Crystal record: NaGaSeTe (I212121)

This crystal was modelled from NaInSeTe (I212121; itself a constructed crystal) by replacing In by Ga.

How was it computed?
Our DFT code relaxed the cell in PBEsol, with our DFT code's soft PAW datasets, plane waves to 420 eV, Gaussian smearing of 0.02 eV. That geometry also served for the hybrid HSE06 (VASP). A copy was also relaxed with the machine-learned potential SevenNet-0.

Computing times, on virtual CPUs of a shared Intel Xeon server
Method | k-points | One run
PBEsol (our DFT code) | 5×5×5 | 2.8 min on 1 CPU
SCAN+rVV10 (VASP) | 5×5×5 | not given
r2SCAN (our DFT code) | 5×5×5 | 3.2 min on 1 CPU
HSE06 (VASP) | 3×3×3 | not given
MN12-SX (VASP) | 3×3×3 | not given
SevenNet-0 | n/a | 1.1 s on 1 CPU
One run is the wall time to compute the 8-atom cell from scratch, at fixed geometry with those k-points, plus any analysis of its bands, orbitals and charges, which differs between methods.

Spin-orbit coupling is left out of the properties listed below, though the crystal holds Te.

Where are the atoms?
The crystal is orthorhombic (I212121). Its primitive cell in extended XYZ format, in Å:
8
Lattice="-3.3737 3.5126 4.9161 3.3737 -3.5126 4.9161 3.3737 3.5126 -4.9161" pbc="T T T"
Na 0 5.269 0.804
Na 0 1.756 4.112
Se 1.687 3.04 0
Se 5.061 0.473 0
Ga 3.374 1.756 1.162
Ga 3.374 -1.756 3.754
Te 1.418 0 7.374
Te 1.956 0 2.458

What does the calculation predict?
Property | Method and value
Band gap (eV) | PBEsol gives 1.58, HSE06 gives 2.55
Formation energy (eV/atom) | PBEsol gives −0.675, SevenNet-0 gives −0.728
Volume per atom (Å³) | PBEsol gives 29.13, SevenNet-0 gives 30.76
Mean static permittivity | PBEsol gives 10.4
Bulk modulus (GPa) | PBEsol gives 24, SevenNet-0 gives 19
Harmonic-mean electron mass (m_e) | PBEsol gives 0.186

In PBEsol the gap is direct; the valence edge is mainly Se p and Te p.

What is known of its stability?
At 0 K, PBEsol finds no imaginary vibration at the zone centre, though SevenNet-0 finds a vibration that is very soft or unstable.